Relaxed structures from a DFT study of Zn substituting for Cu at the (101)[010] symmetric tilt grain boundary in θ-CuAl2

They can include metastable forms and reference structures, such as a clean host or a free molecule. Learned potentials proposed many of the starting structures, and made any amorphous part.

A slab (Al112Cu55Zn), relaxed in r2SCAN with the first 28 atoms held:
168
Lattice="9.0021 -3.8423 0 6.0014 7.6847 0 0 0 38.04" pbc="T T F"
Cu 5.957 0.001 16.125
Cu 11.958 0.001 16.125
Cu 8.958 3.843 16.125
Cu 14.96 3.843 16.125
Al 8.061 -1.443 16.526
Al 5.061 2.399 16.526
Al 11.062 2.399 16.526
Al 8.061 6.241 16.526
Cu 6.03 -1.553 18.077
Al 4.078 0.04 18.078
Al 10.079 0.041 18.078
Al 1.004 0.894 18.084
Al 7.005 0.895 18.084
Cu 3.03 2.289 18.077
Cu 9.031 2.29 18.077
Al 7.079 3.883 18.078
Al 13.08 3.883 18.078
Al 4.005 4.737 18.084
Al 10.006 4.737 18.084
Cu 6.03 6.132 18.077
Al 8.042 -1.456 19.645
Al 5.041 2.386 19.645
Al 11.043 2.386 19.645
Al 8.042 6.228 19.645
Cu 5.951 -0.002 20.035
Cu 11.953 -0.001 20.035
Cu 8.952 3.841 20.035
Cu 14.954 3.84 20.035
Zn 2.344 0.237 5.819
Al 7.293 -2.135 6.483
Al 4.33 1.723 6.468
Al 10.333 1.76 6.487
Al 7.307 5.542 6.476
Cu 6.01 7.658 6.685
Cu 6.023 -0.038 6.758
Cu 11.979 -0.002 6.788
Cu 8.979 3.809 6.757
Al 3.994 -1.57 7.129
Al 7.013 2.252 7.098
Al 13.006 2.303 7.128
Al 9.997 -1.571 7.156
Al 8.023 -0.099 8.309
Al 5.02 3.753 8.284
Al 11.02 3.759 8.299
Al 1.998 -0.119 8.454
Cu 5.994 -1.623 8.641
Cu 9.003 2.219 8.641
Cu 6.006 6.064 8.623
Cu 3.011 2.214 8.657
Al 8.026 -3.142 8.981
Al 5.018 0.693 8.99
Al 11.019 0.699 9.019
Al 8.034 4.544 9.003
Al 6.949 2.194 10.149
Al 3.962 -1.642 10.184
Al 9.958 -1.648 10.179
Al 12.973 2.204 10.173
Cu 8.978 0.692 10.522
Cu 5.993 4.536 10.51
Cu 11.986 4.534 10.521
Cu 2.997 0.705 10.565
Al 6.946 -0.802 10.849
Al 3.953 3.047 10.851
Al 9.95 3.038 10.853
Al 6.934 6.869 10.895
Al 8.027 -3.154 12.042
Al 11.03 0.688 12.035
Al 8.037 4.524 12.045
Al 5.039 0.686 12.055
Cu 2.991 -0.815 12.408
Cu 8.989 -0.813 12.394
Cu 5.989 3.03 12.38
Cu 11.991 3.03 12.392
Al 2.025 1.538 12.735
Al 8.03 1.537 12.714
Al 5.034 5.381 12.715
Al 11.031 5.371 12.724
Al 6.944 -0.809 13.905
Al 3.949 3.03 13.911
Al 9.945 3.025 13.91
Al 6.942 6.866 13.916
Cu 8.983 -2.31 14.27
Cu 5.989 1.537 14.268
Cu 11.989 1.531 14.266
Cu 8.988 5.372 14.273
Al 3.954 0.025 14.595
Al 9.952 0.024 14.588
Al 6.951 3.867 14.582
Al 12.955 3.861 14.584
Al 2.083 1.534 15.721
Al 8.084 1.534 15.72
Al 5.087 5.372 15.722
Al 11.088 5.373 15.721
Al 5.081 5.376 20.448
Al 11.082 5.374 20.448
Al 2.079 1.533 20.451
Al 8.081 1.535 20.451
Al 3.948 0.029 21.577
Al 9.948 0.03 21.578
Al 6.948 3.869 21.574
Al 12.95 3.875 21.579
Cu 8.986 -2.306 21.893
Cu 5.984 1.534 21.892
Cu 11.986 1.534 21.894
Cu 8.985 5.375 21.895
Al 6.947 -0.811 22.249
Al 9.945 3.029 22.249
Al 6.946 6.875 22.249
Al 3.942 3.028 22.25
Al 2.033 1.529 23.436
Al 8.04 1.531 23.434
Al 5.041 5.373 23.432
Al 11.042 5.375 23.431
Cu 2.993 -0.816 23.775
Cu 8.994 -0.816 23.785
Cu 5.992 3.025 23.774
Cu 11.994 3.03 23.776
Al 8.04 -3.154 24.121
Al 5.04 0.686 24.119
Al 11.044 0.687 24.122
Al 8.046 4.521 24.119
Al 6.951 -0.803 25.315
Al 3.957 3.033 25.313
Al 9.962 3.034 25.315
Al 6.954 6.874 25.303
Cu 2.994 0.69 25.635
Cu 9 0.689 25.644
Cu 5.999 4.528 25.632
Cu 11.997 4.538 25.64
Al 9.954 -1.666 26
Al 3.962 -1.647 25.989
Al 6.968 2.189 25.983
Al 12.97 2.192 25.977
Al 8.051 -3.147 27.181
Al 5.049 0.696 27.169
Al 11.059 0.691 27.154
Al 8.048 4.542 27.163
Cu 6.006 -1.647 27.512
Cu 3.006 2.18 27.507
Cu 9.015 2.192 27.508
Cu 6.014 6.029 27.502
Al 2.027 -0.149 27.842
Al 5.043 3.672 27.841
Al 8.053 -0.168 27.856
Al 11.034 3.715 27.853
Al 3.979 -1.625 29.034
Al 6.991 2.191 29.031
Al 12.968 2.174 28.955
Al 9.978 -1.687 29.116
Cu 6.011 -0.128 29.392
Cu 2.981 3.713 29.366
Cu 9.003 3.739 29.375
Cu 6.004 7.58 29.407
Al 7.06 -2.409 29.721
Al 3.986 1.437 29.74
Al 10.028 1.465 29.695
Al 6.964 5.255 29.727
Al 2.032 -0.102 30.779
Al 8.018 0.019 30.848
Al 4.996 3.785 30.873
Al 11.062 3.796 30.884
Cu 12.014 1.468 31.242
Cu 6.009 1.49 31.273
Cu 9.051 5.303 31.266
Al 13.769 3.1 31.407
Al 4.681 -0.589 31.547
Al 10.582 -0.531 31.517
Al 7.669 3.264 31.533
